Relaxed point defects in Ca2MoO5 (C2)

Each is one defect in a periodic cell, named by the atoms that it adds and removes. Nearby atoms may have rearranged, and its site needn't be the most stable one. Unless it was free, the lattice is the bulk crystal's, which may come from another functional.

One interstitial F atom (Ca16FMo8O40, charge +1), loosely relaxed in HSE06:
65
Lattice="-10.4136 0 0.0113 3.639 -8.6789 -5.3259 -3.639 -8.6789 5.3259" pbc="T T T"
O -5.073 -8.778 -4.598
Ca -4.609 -6.622 -3.956
Ca 0.618 -8.653 -3.921
O -2.283 -10.98 -3.642
O -7.493 -8.692 -3.603
O -2.272 -6.678 -3.643
O 0.668 -13.694 -1.696
O 0.668 -12.247 -1.705
O -4.566 -11.001 -1.662
O -4.595 -6.642 -1.684
O 0.674 -4.393 -1.651
O 0.626 -8.745 -1.607
Ca -7.411 -12.996 -1.397
Ca -2.299 -10.925 -1.401
Ca -2.298 -6.678 -1.386
Ca -7.464 -8.666 -1.338
Ca -7.463 -4.323 -1.268
Ca -2.247 -2.323 -1.327
O -6.954 -15.174 -0.661
O -1.697 -13.068 -0.67
O -1.756 -4.49 -0.687
O -6.986 -2.17 -0.656
O -6.966 -10.861 -0.614
O -1.763 -8.793 -0.617
O -6.995 -6.543 -0.622
Mo -5.208 -14.915 0.029
O -5.21 -13.163 0.046
Mo -5.211 -10.574 0.02
O -5.219 -8.829 0.007
O -0.02 -6.572 0.015
Mo -5.237 -6.262 0.016
Mo -0.027 -4.815 0.011
O -5.249 -4.514 0.034
O -0.011 -2.161 -0.035
Mo -5.234 -1.893 0.012
Mo -0.041 -0.42 0.044
O -5.224 -0.148 0.003
Mo -10.462 -12.89 0.127
Mo -10.455 -9.032 0.096
O -10.479 -10.857 0.213
F -10.536 -14.942 0.378
O -8.712 -13.058 0.649
O -3.48 -6.538 0.645
O -3.46 -15.171 0.731
O -3.455 -10.845 0.676
O -8.71 -8.783 0.742
O -8.71 -4.483 0.724
O -3.495 -2.182 0.688
Ca -3.016 -4.337 1.322
Ca -3.083 -12.977 1.434
Ca -8.109 -10.924 1.442
Ca -3.043 -8.622 1.448
Ca -8.159 -6.658 1.449
Ca -8.217 -2.323 1.386
O -5.844 -10.969 1.722
O -11.137 -8.598 1.74
O -5.865 -6.681 1.713
O -11.133 -4.362 1.675
O -11.136 -12.804 1.763
O -8.191 -11.02 3.674
O -3.026 -8.501 3.734
O -8.132 -6.641 3.705
Ca -11.116 -8.626 4.02
Ca -5.794 -6.625 4.004
O -5.419 -8.778 4.701

One interstitial F atom (Ca16FMo8O40, atomic moments summing to 0.9 μB), loosely relaxed in HSE06:
65
Lattice="-10.4136 0 0.0113 3.639 -8.6789 -5.3259 -3.639 -8.6789 5.3259" pbc="T T T"
O -5.041 -8.648 -4.646
Ca -4.61 -10.811 -3.926
Ca 0.679 -8.687 -3.947
Ca -4.543 -6.469 -3.932
O -2.311 -10.907 -3.636
O -7.437 -8.706 -3.636
O -2.255 -6.552 -3.616
F -7.957 -11.665 -3.144
O 0.672 -8.808 -1.687
O -4.55 -6.575 -1.661
O 0.713 -4.49 -1.738
O 0.633 -13.205 -1.634
O -4.555 -10.892 -1.642
Ca -7.457 -12.94 -1.375
Ca -2.257 -10.828 -1.365
Ca -7.435 -8.697 -1.368
Ca -7.35 -4.321 -1.382
Ca -2.266 -6.507 -1.346
O -1.777 -13.001 -0.669
O -1.758 -8.671 -0.681
O -6.962 -6.506 -0.654
O -7.01 -2.152 -0.668
O -6.964 -15.154 -0.647
O -6.938 -10.822 -0.566
O -1.724 -4.325 -0.625
O 0.018 -6.642 -0.086
Mo 0.057 -4.099 -0.141
O 0.069 -2.366 -0.144
Mo -0.003 -17 0.004
O -0.024 -15.259 0.034
Mo -5.226 -14.878 0.012
O -5.192 -13.13 0.013
Mo -0.014 -12.73 0.006
O -0.011 -10.979 -0.03
Mo -0.003 -8.395 -0.024
Mo -5.217 -6.195 0.031
O -5.249 -4.446 0.015
Mo -5.269 -1.842 0.013
O -5.271 -0.096 0.006
Mo -5.202 -10.528 0.059
O -5.194 -8.78 0.068
O -3.48 -15.198 0.686
O -8.685 -12.989 0.707
O -3.448 -10.828 0.708
O -8.678 -8.679 0.677
O -3.48 -6.469 0.694
O -8.707 -4.334 0.698
O -3.539 -2.144 0.667
Ca -2.982 -13.005 1.307
Ca -8.185 -10.827 1.404
Ca -2.972 -8.634 1.382
Ca -8.206 -6.519 1.393
Ca -2.951 -4.254 1.447
O -11.031 -5.007 1.638
O -11.121 -13.087 1.702
O -11.087 -8.746 1.678
O -5.911 -6.574 1.701
O -5.858 -10.928 1.751
O -2.966 -8.68 3.643
O -8.226 -10.915 3.655
O -8.183 -6.591 3.66
Ca -5.918 -10.817 3.998
Ca -11.093 -8.628 3.953
Ca -5.891 -6.484 3.962
O -5.378 -8.668 4.662

One interstitial F atom (Ca16FMo8O40, charge -1), loosely relaxed in HSE06:
65
Lattice="-10.4136 0 0.0113 3.639 -8.6789 -5.3259 -3.639 -8.6789 5.3259" pbc="T T T"
O -5.009 -8.656 -4.652
Ca -4.534 -6.458 -3.956
Ca -4.563 -10.841 -3.949
Ca 0.71 -8.781 -3.939
O -2.268 -10.888 -3.668
O -7.414 -8.698 -3.624
O -2.257 -6.547 -3.644
F 1.82 -11.207 -2.663
O -4.506 -10.881 -1.653
O 0.638 -8.696 -1.698
O -4.516 -6.543 -1.677
O 0.693 -4.475 -1.683
O 0.567 -13.362 -1.634
Ca -7.523 -12.838 -1.462
Ca -2.209 -10.84 -1.373
Ca -7.487 -8.785 -1.387
Ca -2.237 -6.458 -1.367
Ca -7.426 -4.367 -1.378
O -6.951 -15.121 -0.68
O -1.813 -13.028 -0.658
O -1.765 -8.656 -0.67
O -6.926 -6.572 -0.672
O -1.729 -4.315 -0.659
O -7.008 -2.166 -0.707
O -6.871 -10.832 -0.561
O -0.027 -11.03 -0.09
Mo -5.272 -1.85 -0.054
Mo -10.403 -17.046 0.026
O -0.017 -15.307 0.024
Mo -5.215 -14.858 -0.01
O -5.131 -13.117 0.017
Mo -0.036 -12.781 -0.019
Mo -0.012 -8.366 -0.021
O 0.02 -6.627 -0.031
Mo -5.201 -6.179 0.015
O -5.282 -4.438 -0.02
Mo -10.377 -4.1 0.023
Mo -5.139 -10.527 0.061
O -5.12 -8.781 0.076
O -10.384 -2.349 0.091
O -3.539 -2.154 0.564
O -3.486 -15.251 0.672
O -8.684 -12.992 0.663
O -3.402 -10.846 0.71
O -8.689 -8.707 0.665
O -3.463 -6.439 0.681
O -8.599 -4.35 0.661
Ca -2.988 -13.047 1.381
Ca -8.166 -10.86 1.364
Ca -2.972 -8.617 1.384
Ca -8.172 -6.51 1.366
Ca -2.887 -4.159 1.467
O -10.98 -4.682 1.638
O -11.106 -13.154 1.686
O -5.825 -10.929 1.739
O -11.1 -8.737 1.684
O -5.883 -6.573 1.694
O -8.226 -10.925 3.592
O -2.952 -8.733 3.646
O -8.17 -6.574 3.635
Ca -11.081 -8.619 3.946
Ca -5.883 -10.86 3.966
Ca -5.878 -6.509 3.961
O -5.363 -8.705 4.662
O -8.929 -8.782 5.255

One interstitial S atom (Ca16Mo8O40S, charge -2), loosely relaxed in r2SCAN:
65
Lattice="-10.4136 0 0.0113 3.639 -8.6789 -5.3259 -3.639 -8.6789 5.3259" pbc="T T T"
Mo -6.875 -8.732 -5.121
O -5.03 -8.773 -4.541
Ca 0.555 -8.729 -3.962
O -2.278 -10.915 -3.672
O -2.236 -6.628 -3.694
O -7.584 -9.414 -3.558
O -4.635 -6.51 -1.862
O 0.757 -12.013 -1.78
O 0.692 -4.511 -1.788
O -4.507 -10.914 -1.713
O 0.586 -8.724 -1.691
Ca -2.317 -6.506 -1.481
Ca -7.435 -4.341 -1.474
Ca -7.512 -13.019 -1.444
Ca -2.238 -10.709 -1.411
Ca -7.526 -8.733 -1.39
O -1.679 -12.9 -0.802
O -7.037 -6.558 -0.759
O -6.827 -15.163 -0.707
O -6.925 -10.855 -0.661
O -1.772 -4.4 -0.728
O -7.003 -2.158 -0.737
O -1.829 -8.6 -0.629
Mo 0.028 -12.44 -0.142
O -5.235 -8.737 -0.082
Mo -5.273 -6.209 -0.104
O -5.344 -4.436 -0.078
Mo 0.002 -4.194 -0.065
Mo -5.247 -1.899 -0.071
O -5.191 -0.134 -0.067
Mo -5.117 -14.83 -0.011
Mo -5.173 -10.504 -0.011
Mo -0.073 -8.358 0.039
O 0.006 -6.582 -0.03
O -0.002 -2.434 -0.02
O -5.11 -13.055 0.06
O -10.554 -10.696 0.264
O -3.52 -6.478 0.454
O -8.685 -12.932 0.556
O -8.619 -4.412 0.607
O -3.507 -2.226 0.617
O -10.655 -15.716 0.651
O -3.388 -15.176 0.706
O -3.432 -10.753 0.67
O -8.697 -8.668 0.688
Ca -8.336 -15.167 1.197
Ca -2.898 -12.95 1.29
Ca -8.198 -2.269 1.341
Ca -8.153 -10.799 1.358
Ca -8.167 -6.519 1.373
Ca -2.985 -4.366 1.419
O -11.053 -12.97 1.596
Ca -3.081 -8.452 1.587
O -5.88 -6.631 1.616
O -5.864 -10.837 1.702
O -11.041 -4.511 1.653
O -11.165 -8.565 1.768
S -2.867 -6.231 3.403
O -8.173 -10.991 3.578
O -8.031 -6.491 3.633
O -3.091 -9.189 3.808
Ca -5.85 -10.889 3.958
Ca -11.247 -8.581 4.02
Ca -5.65 -6.525 3.969
O -5.493 -8.754 4.706

One interstitial S atom (Ca16Mo8O40S), loosely relaxed in r2SCAN:
65
Lattice="-10.4136 0 0.0113 3.639 -8.6789 -5.3259 -3.639 -8.6789 5.3259" pbc="T T T"
O -5.052 -8.667 -4.656
Ca -4.609 -10.839 -3.912
Ca 0.65 -8.675 -3.939
Ca -4.536 -6.481 -3.914
O -7.443 -8.887 -3.653
O -2.307 -10.923 -3.612
O -2.243 -6.612 -3.597
S -7.436 -11.438 -3.501
O 0.709 -4.902 -1.79
O 0.692 -13.192 -1.654
O 0.676 -8.706 -1.68
O -4.533 -6.621 -1.669
O -4.55 -10.905 -1.63
Ca -2.254 -10.817 -1.352
Ca -7.439 -8.679 -1.354
Ca -7.345 -4.313 -1.385
Ca -7.42 -12.985 -1.257
Ca -2.234 -6.531 -1.334
O 0.156 -2.447 -1.001
O -1.764 -12.998 -0.683
O -1.771 -8.678 -0.663
O -6.975 -6.505 -0.684
O -7.011 -2.141 -0.661
O -6.986 -15.172 -0.633
O -1.77 -4.365 -0.647
O -6.971 -10.811 -0.537
Mo 0.06 -4.09 -0.328
O 0.025 -10.93 -0.09
Mo -0.004 -16.948 -0.004
Mo -5.214 -14.913 0.025
O -5.213 -13.139 0.041
Mo -0.002 -12.697 -0.002
Mo -10.421 -8.422 0.047
Mo -5.22 -6.225 0.026
O -5.24 -4.453 0.004
Mo -5.271 -1.832 0.022
O -5.259 -0.056 0.014
Mo -5.214 -10.525 0.068
O -5.201 -8.753 0.075
O -10.47 -6.657 0.141
O -10.473 -15.2 0.214
O -8.701 -4.281 0.577
O -3.449 -15.195 0.666
O -8.678 -12.99 0.747
O -3.444 -10.828 0.721
O -8.655 -8.659 0.709
O -3.469 -6.484 0.712
O -3.54 -2.143 0.695
Ca -2.999 -12.988 1.334
Ca -8.194 -10.81 1.435
Ca -2.989 -8.656 1.381
Ca -8.249 -6.45 1.356
Ca -3.005 -4.281 1.409
O -11.133 -12.962 1.712
O -11.104 -8.897 1.716
O -5.941 -6.584 1.703
O -11.039 -4.517 1.705
O -5.868 -10.946 1.772
O -2.957 -8.413 3.622
O -8.206 -6.579 3.628
O -8.214 -10.918 3.668
Ca -5.909 -6.468 3.944
Ca -5.876 -10.824 4.008
Ca -11.085 -8.632 3.963
O -5.379 -8.636 4.653

One interstitial S atom (Ca16Mo8O40S, charge +2), loosely relaxed in r2SCAN:
65
Lattice="-10.4136 0 0.0113 3.639 -8.6789 -5.3259 -3.639 -8.6789 5.3259" pbc="T T T"
O -4.982 -8.701 -4.707
Ca -4.552 -6.497 -3.958
Ca 0.222 -8.651 -3.888
Ca -4.728 -10.865 -3.84
O -2.46 -10.952 -3.625
O -2.228 -6.699 -3.638
O -6.961 -9.548 -3.503
S -8.042 -10.725 -3.284
O 0.729 -4.627 -1.873
O 0.794 -13.259 -1.684
O 0.779 -8.527 -1.726
O -4.565 -6.61 -1.692
O -4.585 -10.965 -1.579
Ca -7.277 -4.376 -1.477
Ca -2.276 -10.84 -1.38
Ca -2.265 -6.483 -1.376
Ca -7.366 -12.919 -1.255
Ca -7.383 -8.697 -1.267
Ca -2.375 -2.184 -1.215
O -1.695 -13.049 -0.788
O -1.696 -8.648 -0.768
O -6.979 -15.146 -0.692
O -7.149 -2.218 -0.695
O -6.994 -6.528 -0.647
O -6.944 -10.825 -0.467
O 0.147 -2.316 -0.531
O -1.7 -4.366 -0.439
Mo 0.117 -4.064 -0.325
O 0.042 -10.939 -0.175
Mo -10.313 -17.143 -0.092
Mo 0.04 -12.699 -0.064
Mo -5.23 -14.909 0.001
Mo -10.392 -8.311 -0.01
Mo -5.23 -6.285 0.031
O -5.292 -4.508 0.047
Mo -5.423 -1.927 0.002
O -5.36 -0.143 -0.045
O -5.208 -13.141 0.06
Mo -5.191 -10.536 0.133
O -5.172 -8.756 0.075
O -10.452 -6.535 0.126
O -10.453 -15.429 0.257
O -3.453 -15.205 0.657
O -8.656 -12.99 0.711
O -3.401 -10.833 0.719
O -8.668 -8.661 0.693
O -3.441 -6.488 0.656
O -8.792 -4.387 0.669
O -3.723 -2.246 0.728
Ca -2.946 -13.016 1.206
Ca -2.951 -8.642 1.263
Ca -8.163 -6.517 1.409
Ca -3.202 -4.351 1.447
Ca -8.201 -10.817 1.45
O -11.096 -13.033 1.624
O -11.101 -8.798 1.643
O -5.871 -6.665 1.736
O -5.83 -10.909 1.854
O -10.903 -3.438 1.856
O -3.009 -8.484 3.532
O -8.308 -11.048 3.671
O -8.165 -6.639 3.653
Ca -11.012 -8.631 3.884
Ca -5.852 -6.582 4.008
O -5.359 -8.799 5.028

One interstitial S atom (Ca16Mo8O40S, charge +4), loosely relaxed in r2SCAN:
65
Lattice="-10.4136 0 0.0113 3.639 -8.6789 -5.3259 -3.639 -8.6789 5.3259" pbc="T T T"
O -5.157 -8.783 -4.542
Ca 0.504 -8.731 -3.915
Ca -4.591 -6.554 -3.931
Ca -4.603 -10.879 -3.842
O -2.294 -10.934 -3.552
O -2.256 -6.742 -3.586
O -7.463 -9.516 -3.326
S -8.158 -10.713 -2.649
O 0.919 -4.408 -1.797
O 0.807 -13.479 -1.688
O 0.808 -8.412 -1.71
O -4.729 -11.153 -1.556
O -4.659 -6.601 -1.628
Ca -7.069 -4.197 -1.592
Ca -2.283 -6.459 -1.38
Ca -2.1 -10.843 -1.349
Ca -7.294 -8.298 -1.256
Ca -7.32 -13.147 -1.209
O -7.535 -10.722 -1.239
O -1.73 -13.087 -0.792
O -1.673 -8.621 -0.743
O -6.957 -15.272 -0.609
O -7.088 -2.172 -0.559
O -7.001 -6.219 -0.543
O -1.654 -4.3 -0.547
O 0.166 -2.214 -0.372
O 0.034 -11.079 -0.25
Mo 0.14 -3.976 -0.296
Mo 0.047 -12.853 -0.127
O -5.193 -8.913 0.026
Mo -10.36 -8.194 -0.034
O -5.244 -0.153 0.047
O -0.102 -15.534 0.126
Mo -5.182 -15.026 0.081
O -5.141 -13.245 0.106
Mo -5.042 -10.659 0.129
O -0.083 -6.43 0.111
Mo -5.196 -6.108 0.094
O -5.156 -4.339 0.117
Mo -5.3 -1.923 0.06
O -8.608 -8.528 0.647
O -3.511 -2.199 0.571
O -3.405 -15.297 0.701
O -8.638 -13.021 0.68
O -3.414 -6.415 0.664
O -3.408 -10.836 0.85
O -9.009 -4.33 0.946
Ca -2.868 -13.164 1.249
Ca -8.54 -10.732 1.313
Ca -2.869 -8.541 1.257
O -6.254 -11.098 1.384
Ca -8.159 -6.425 1.476
Ca -3.038 -4.27 1.452
O -11.043 -13.224 1.577
O -10.99 -8.844 1.608
O -5.84 -6.681 1.715
O -11.228 -3.298 2.032
O -2.831 -8.531 3.505
O -8.424 -10.979 3.582
O -8.18 -6.738 3.698
Ca -6.127 -10.922 3.831
Ca -10.882 -8.681 3.867
Ca -5.86 -6.625 3.984
O -5.336 -8.893 4.764
Mo -3.543 -8.567 5.11

One interstitial S atom (Ca16Mo8O40S, charge -1, atomic moments summing to 0.8 μB), loosely relaxed in r2SCAN:
65
Lattice="-10.4136 0 0.0113 3.639 -8.6789 -5.3259 -3.639 -8.6789 5.3259" pbc="T T T"
Mo -6.84 -8.637 -5.122
O -5.012 -8.795 -4.562
Ca 0.574 -8.716 -3.96
O -2.251 -10.928 -3.675
O -2.255 -6.629 -3.681
O -7.553 -9.345 -3.569
O 0.735 -12.127 -1.869
O -4.576 -6.57 -1.787
O 0.7 -4.585 -1.758
S 0.575 -14.448 -1.742
O -4.483 -10.966 -1.694
O 0.622 -8.672 -1.703
Ca -7.48 -12.957 -1.447
Ca -2.172 -10.797 -1.4
Ca -7.495 -8.715 -1.388
Ca -2.262 -6.514 -1.441
Ca -7.423 -4.363 -1.403
O -1.765 -4.355 -0.768
O -6.909 -15.179 -0.713
O -1.761 -12.971 -0.697
O -6.932 -10.84 -0.677
O -1.805 -8.653 -0.658
O -6.995 -6.553 -0.734
O -7.009 -2.183 -0.718
O 0.037 -2.347 -0.176
O -5.185 -8.769 -0.06
Mo -5.229 -6.242 -0.056
Mo -0.002 -4.118 -0.094
Mo -5.252 -1.884 -0.073
Mo -5.183 -14.862 -0.028
O -5.176 -13.09 0.027
Mo -0.017 -12.631 -0.04
Mo -5.175 -10.539 -0.017
Mo -0.049 -8.381 0.022
O -0.036 -6.608 0.03
O -5.278 -4.467 -0.034
O -10.482 -10.83 0.115
O -10.568 -15.621 0.637
O -8.688 -12.992 0.612
O -3.469 -6.5 0.551
O -8.648 -4.382 0.624
O -3.495 -2.166 0.581
O -3.441 -15.196 0.671
O -3.432 -10.8 0.693
O -8.687 -8.681 0.677
Ca -8.244 -15.204 1.275
Ca -2.977 -12.99 1.327
Ca -8.192 -10.83 1.329
Ca -8.186 -6.517 1.348
Ca -3.002 -4.276 1.297
Ca -3.038 -8.59 1.446
Ca -8.179 -2.259 1.373
O -5.892 -6.674 1.635
O -11.072 -4.412 1.618
O -11.1 -12.958 1.676
O -5.879 -10.891 1.681
O -11.153 -8.694 1.743
O -8.203 -10.978 3.569
O -8.114 -6.528 3.607
O -3.046 -8.765 3.744
Ca -5.88 -10.842 3.925
Ca -11.167 -8.644 4
Ca -5.789 -6.543 3.951
O -5.453 -8.728 4.711
O -8.877 -8.795 5.246

One interstitial S atom (Ca16Mo8O40S, charge +1, atomic moments summing to 0.7 μB), loosely relaxed in r2SCAN:
65
Lattice="-10.4136 0 0.0113 3.639 -8.6789 -5.3259 -3.639 -8.6789 5.3259" pbc="T T T"
O -5.078 -8.696 -4.648
Ca -4.597 -10.871 -3.93
Ca 0.643 -8.685 -3.915
Ca -4.566 -6.496 -3.932
O -2.281 -10.946 -3.62
O -7.47 -8.61 -3.587
O -2.27 -6.687 -3.624
S -7.464 -10.93 -3.331
O 0.779 -4.843 -1.877
O 0.738 -13.185 -1.691
O -4.572 -6.6 -1.675
O -4.538 -10.963 -1.641
O 0.651 -8.583 -1.642
Ca -2.233 -10.806 -1.362
Ca -2.293 -6.577 -1.378
Ca -7.268 -4.342 -1.442
Ca -7.446 -8.622 -1.304
Ca -7.411 -13.019 -1.248
O -6.99 -15.196 -0.66
O -1.743 -13.004 -0.749
O -7.02 -2.193 -0.652
O -6.97 -10.83 -0.586
O -1.761 -8.664 -0.634
O -6.986 -6.483 -0.631
O -1.731 -4.458 -0.637
O 0.096 -2.506 -0.639
Mo 0.098 -4.238 -0.369
O 0.03 -10.942 -0.115
Mo -0.004 -16.953 -0.027
O -0.029 -15.198 0.028
Mo -5.22 -14.945 0.025
Mo 0.011 -12.71 -0.048
Mo -5.2 -10.547 0.042
O -5.195 -8.773 0.033
Mo -5.214 -6.244 0.045
Mo -5.257 -1.884 0.009
O -5.249 -0.115 -0.022
O -5.22 -13.172 0.052
Mo -10.433 -8.337 0.078
O -5.229 -4.468 0.056
O -10.485 -6.542 0.222
O -8.762 -4.376 0.644
O -3.455 -15.219 0.667
O -8.666 -13 0.714
O -3.442 -10.841 0.713
O -8.679 -8.654 0.724
O -3.454 -6.498 0.693
O -3.499 -2.175 0.655
Ca -2.969 -13.019 1.235
Ca -8.209 -10.823 1.407
Ca -3.001 -8.667 1.381
Ca -8.183 -6.501 1.402
Ca -3.067 -4.301 1.405
O -11.112 -13.02 1.659
O -5.879 -10.956 1.736
O -11.108 -8.866 1.721
O -5.898 -6.656 1.721
O -11.164 -3.89 1.74
O -8.228 -11.012 3.649
O -2.954 -8.557 3.619
O -8.196 -6.616 3.642
Ca -5.904 -10.875 3.974
Ca -11.074 -8.673 3.974
Ca -5.898 -6.509 3.957
O -5.371 -8.708 4.677

One interstitial S atom (Ca16Mo8O40S, charge +3, atomic moments summing to 0.8 μB), loosely relaxed in r2SCAN:
65
Lattice="-10.4136 0 0.0113 3.639 -8.6789 -5.3259 -3.639 -8.6789 5.3259" pbc="T T T"
O -5.044 -8.754 -4.687
Ca -4.57 -6.533 -3.958
Ca -4.625 -10.867 -3.857
Ca 0.186 -8.621 -3.853
O -2.342 -10.964 -3.615
O -2.224 -6.788 -3.642
O -7.069 -9.576 -3.377
S -8.123 -10.643 -3.059
O 0.859 -4.528 -1.843
O 0.8 -13.297 -1.69
O 0.829 -8.539 -1.712
O -4.62 -6.576 -1.682
O -4.575 -11.005 -1.613
Ca -7.132 -4.327 -1.562
Ca -2.254 -10.846 -1.37
Ca -2.291 -6.496 -1.397
Ca -2.377 -2.194 -1.323
Ca -7.362 -13 -1.216
Ca -7.342 -8.539 -1.185
O -1.696 -13.047 -0.801
O -1.676 -8.649 -0.792
O -6.979 -15.201 -0.674
O -6.975 -10.801 -0.58
O -7.011 -6.402 -0.59
O -7.11 -2.229 -0.649
O -1.672 -4.373 -0.5
O 0.109 -2.279 -0.463
Mo 0.126 -4.045 -0.338
O 0.061 -10.956 -0.182
Mo 0.04 -12.721 -0.088
O -5.304 -0.195 -0.086
Mo -5.225 -14.937 0.013
O -5.185 -8.763 0.03
Mo -10.383 -8.293 -0.019
Mo -5.345 -1.973 -0.003
O -5.243 -13.168 0.072
Mo -5.206 -10.545 0.073
O -10.454 -6.518 0.078
Mo -5.22 -6.237 0.068
O -5.234 -4.46 0.106
O -10.462 -15.473 0.208
O -3.432 -6.485 0.648
O -3.445 -15.195 0.671
O -8.656 -13.015 0.707
O -3.433 -10.831 0.701
O -8.66 -8.618 0.717
O -3.584 -2.214 0.671
O -8.97 -4.351 0.866
Ca -2.945 -13.012 1.203
Ca -2.946 -8.647 1.225
Ca -8.231 -10.81 1.388
Ca -8.176 -6.478 1.439
Ca -3.169 -4.349 1.442
O -11.095 -13.085 1.587
O -11.095 -8.789 1.629
O -5.865 -6.678 1.744
O -5.891 -10.935 1.761
O -11.235 -3.338 1.905
O -3 -8.488 3.497
O -8.318 -11.127 3.638
O -8.163 -6.657 3.672
Ca -10.982 -8.672 3.88
Ca -5.856 -6.578 4.015
O -5.364 -8.833 5.023
Mo -3.549 -8.5 5.164

One interstitial S atom (Ca16Mo8O40S, charge +4), loosely relaxed in HSE06:
65
Lattice="-10.4136 0 0.0113 3.639 -8.6789 -5.3259 -3.639 -8.6789 5.3259" pbc="T T T"
O -5.176 -8.806 -4.545
Ca 0.513 -8.723 -3.909
Ca -4.578 -6.57 -3.931
Ca -4.601 -10.89 -3.843
O -2.291 -10.916 -3.562
O -2.25 -6.718 -3.601
O -7.611 -11.966 -3.28
O -7.482 -9.507 -3.311
S -8.169 -10.704 -2.64
O 0.933 -4.422 -1.793
O 0.794 -13.45 -1.683
O 0.776 -8.395 -1.697
O -4.666 -6.58 -1.622
Ca -7.035 -4.195 -1.611
O -4.729 -11.149 -1.541
Ca -2.079 -10.845 -1.358
Ca -2.296 -6.481 -1.388
Ca -7.344 -13.145 -1.193
O -7.548 -10.71 -1.241
Ca -7.327 -8.293 -1.243
O -1.715 -13.097 -0.777
O -1.667 -8.62 -0.723
O -6.942 -15.27 -0.611
O -6.987 -6.217 -0.551
O -1.626 -4.308 -0.559
O -7.066 -2.185 -0.554
O 0.18 -2.233 -0.39
Mo 0.149 -3.971 -0.316
O 0.032 -11.095 -0.243
Mo 0.048 -12.844 -0.127
O -5.174 -8.92 0.018
Mo -10.368 -8.189 -0.028
O -5.243 -0.17 0.038
O -0.104 -15.563 0.125
Mo -5.181 -15.013 0.074
O -5.144 -13.26 0.102
Mo -5.025 -10.645 0.125
O -0.087 -6.453 0.111
Mo -5.196 -6.105 0.09
O -5.142 -4.356 0.125
Mo -5.299 -1.919 0.064
O -8.631 -8.516 0.649
O -3.529 -2.208 0.574
O -3.42 -15.302 0.695
O -8.654 -13.035 0.677
O -3.429 -6.419 0.656
O -3.41 -10.832 0.844
O -9.045 -4.329 0.938
Ca -2.853 -13.177 1.255
Ca -8.53 -10.731 1.321
Ca -2.858 -8.54 1.273
O -6.233 -11.088 1.365
Ca -3.028 -4.283 1.443
Ca -8.163 -6.414 1.473
O -11.035 -13.199 1.57
O -10.987 -8.826 1.614
O -5.84 -6.651 1.702
O -2.837 -8.547 3.521
O -8.419 -10.984 3.602
O -8.183 -6.707 3.7
Ca -6.134 -10.931 3.842
Ca -10.881 -8.678 3.865
Ca -5.873 -6.625 3.975
O -5.317 -8.913 4.754
Mo -3.543 -8.572 5.107

One interstitial S atom (Ca16Mo8O40S, charge +3, atomic moments summing to 0.7 μB), loosely relaxed in HSE06:
65
Lattice="-10.4136 0 0.0113 3.639 -8.6789 -5.3259 -3.639 -8.6789 5.3259" pbc="T T T"
O -5.051 -8.77 -4.71
Ca -4.558 -6.543 -3.959
Ca -4.617 -10.87 -3.85
Ca 0.188 -8.611 -3.847
O -2.217 -6.771 -3.653
O -2.331 -10.91 -3.618
O -7.076 -9.552 -3.369
S -8.14 -10.587 -3.063
O 0.892 -4.536 -1.822
O 0.79 -13.29 -1.689
O 0.798 -8.529 -1.691
O -4.627 -6.546 -1.677
O -4.573 -10.995 -1.603
Ca -7.071 -4.321 -1.605
Ca -2.265 -10.845 -1.367
Ca -2.308 -6.508 -1.399
Ca -2.376 -2.206 -1.324
Ca -7.376 -13 -1.217
Ca -7.368 -8.541 -1.155
O -1.689 -13.056 -0.795
O -1.678 -8.645 -0.773
O -6.966 -15.208 -0.676
O -6.961 -10.812 -0.571
O -6.995 -6.401 -0.595
O -7.076 -2.257 -0.638
O -1.639 -4.382 -0.508
O 0.127 -2.297 -0.475
Mo 0.139 -4.041 -0.345
O 0.061 -10.981 -0.197
Mo 0.038 -12.719 -0.099
O -5.288 -0.208 -0.1
Mo -5.23 -14.929 0.006
O -5.183 -8.778 0.021
Mo -10.397 -8.292 -0.008
Mo -5.332 -1.968 -0.002
O -5.25 -13.186 0.074
Mo -5.208 -10.538 0.068
O -10.457 -6.543 0.085
Mo -5.22 -6.233 0.068
O -5.221 -4.478 0.128
O -10.459 -15.498 0.201
O -3.451 -6.496 0.647
O -3.46 -15.201 0.66
O -8.668 -13.025 0.693
O -3.453 -10.84 0.701
O -8.684 -8.621 0.724
O -3.596 -2.235 0.668
O -9.026 -4.356 0.903
Ca -2.93 -13.017 1.217
Ca -2.948 -8.658 1.234
Ca -8.216 -10.822 1.394
Ca -8.181 -6.476 1.438
Ca -3.148 -4.36 1.44
O -11.087 -13.061 1.572
O -11.104 -8.78 1.631
O -5.87 -6.669 1.727
O -5.883 -10.899 1.754
O -11.272 -3.291 1.932
O -3.008 -8.491 3.5
O -8.316 -11.128 3.647
O -8.17 -6.63 3.672
Ca -10.972 -8.681 3.876
Ca -5.878 -6.575 4.003
O -5.342 -8.855 5.007
Mo -3.548 -8.503 5.149
